Relaxed point defects in ScCo2In (Pmma)

Each is one defect in a periodic cell, named by the atoms that it adds and removes. Nearby atoms may have rearranged, and its site needn't be the most stable one. Unless it was free, the lattice is the bulk crystal's, which may come from another functional.

One interstitial H atom (Co32HIn16Sc16, net moment 0.5 μB), relaxed in r2SCAN with the lattice free:
65
Lattice="-0.0024 -7.9381 -13.8867 4.8194 0 -13.8857 0.0048 0 27.7734" pbc="T T T"
In 3.607 -7.921 -23.345
Sc 3.564 -5.94 -18.863
In 3.618 -7.919 -16.4
In 3.615 -3.952 -16.411
Co 3.547 -5.943 -14.483
Co 1.271 -5.943 -13.293
Sc 3.662 -5.948 -11.92
Sc 3.567 -1.978 -11.917
In 1.2 -7.919 -11.377
In 3.615 -7.916 -9.482
In 3.61 -3.971 -9.459
Sc 1.254 -5.94 -8.914
Co 3.691 -5.969 -7.526
Co 3.574 -1.977 -7.545
Co 2.398 -7.9 -6.955
Co 2.423 -3.993 -6.934
Co 1.128 -5.924 -6.364
Co 1.452 -1.976 -6.194
Sc 3.567 -5.952 -4.976
Sc 3.687 -1.977 -4.928
In 1.211 -7.921 -4.432
In 1.205 -3.977 -4.409
In 3.62 -3.974 -2.513
Sc 1.158 -5.945 -1.97
Sc 1.259 -1.978 -1.976
Co 3.549 -5.95 -0.596
Co 3.682 -1.978 -0.598
Co 0 -7.906 -0.001
Co 0.001 -3.987 -0.003
Co 2.411 -3.939 -0.002
Co 2.411 -0.016 -0.002
Co 1.274 -5.95 0.593
Co 1.141 -1.978 0.595
Sc 3.665 -5.945 1.967
Sc 3.564 -1.978 1.973
In 1.203 -3.974 2.51
In 3.618 -3.977 4.406
Sc 1.136 -1.977 4.925
Sc 1.256 -5.952 4.973
Co 3.371 -1.976 6.191
Co 3.695 -5.924 6.361
Co 2.4 -3.993 6.931
Co 0.002 -3.944 6.941
Co 0.002 -0.011 6.941
Co 2.425 -7.9 6.952
Co 1.132 -5.969 7.523
Co 1.249 -1.977 7.542
Sc 3.658 -1.978 8.868
In 1.208 -7.916 9.479
In 1.213 -3.971 9.455
In 3.619 -0.003 11.362
Sc 1.161 -5.948 11.916
Sc 1.255 -1.978 11.914
Co 3.688 -1.978 13.294
Co 0.004 -7.906 13.883
Co 0.002 -3.987 13.886
Co 2.414 -3.936 13.885
Co 2.414 -0.019 13.885
Co 1.139 -1.978 14.476
In 1.208 -3.952 16.408
In 1.209 -0.003 16.408
Sc 1.17 -1.978 18.902
Co 0.004 -3.893 20.828
H 0.004 -1.996 20.828
Co 0.004 -0.062 20.828
